Relaxed crystal structures

Ag4TeSe2 (P1), relaxed in r2SCAN:
{"group": "P1", "cell": {"a": 6.46, "b": 6.595, "c": 8.946, "alpha": 114.91, "beta": 102.19, "gamma": 96.98}, "sites": [["Ag", "1a", 0, 0, 0], ["Ag", "1a", -0.0071, 0.1, 0.4292], ["Ag", "1a", -0.0212, 0.4931, 0.95], ["Ag", "1a", 0.07, 0.7106, 0.5234], ["Ag", "1a", 0.4442, 0.1371, 0.015], ["Ag", "1a", 0.5738, 0.6783, 0.8813], ["Ag", "1a", 0.2891, 0.5231, 0.2554], ["Ag", "1a", 0.6822, 0.3515, 0.5845], ["Te", "1a", 0.4405, 0.0752, 0.693], ["Te", "1a", 0.6134, 0.7846, 0.2157], ["Se", "1a", 0.138, 0.4796, 0.7135], ["Se", "1a", 0.3194, 0.1352, 0.2755], ["Se", "1a", 0.7409, 0.8278, 0.6916], ["Se", "1a", 0.8514, 0.4545, 0.1899]]}

Cd4Se3S (Pmn21), relaxed in r2SCAN:
{"group": "Pmn2_1", "cell": {"a": 8.59, "b": 7.439, "c": 6.999}, "sites": [["Cd", "2a", 0, 0.1551, 0], ["Cd", "2a", 0, 0.8302, 0.4847], ["Cd", "4b", 0.2437, 0.6707, 0.0007], ["Se", "2a", 0, 0.1633, 0.6201], ["Se", "4b", 0.2491, 0.3324, 0.1208], ["S", "2a", 0, 0.8316, 0.1201]]}

Ag4TeSe2 (C2/m), relaxed in r2SCAN:
{"group": "C2/m", "cell": {"a": 5.723, "b": 7.286, "c": 8.295, "beta": 92.8}, "sites": [["Ag", "8j", 0.1793, 0.2984, 0.2043], ["Te", "2a", 0, 0, 0], ["Se", "4i", 0.3838, 0, 0.3709]]}
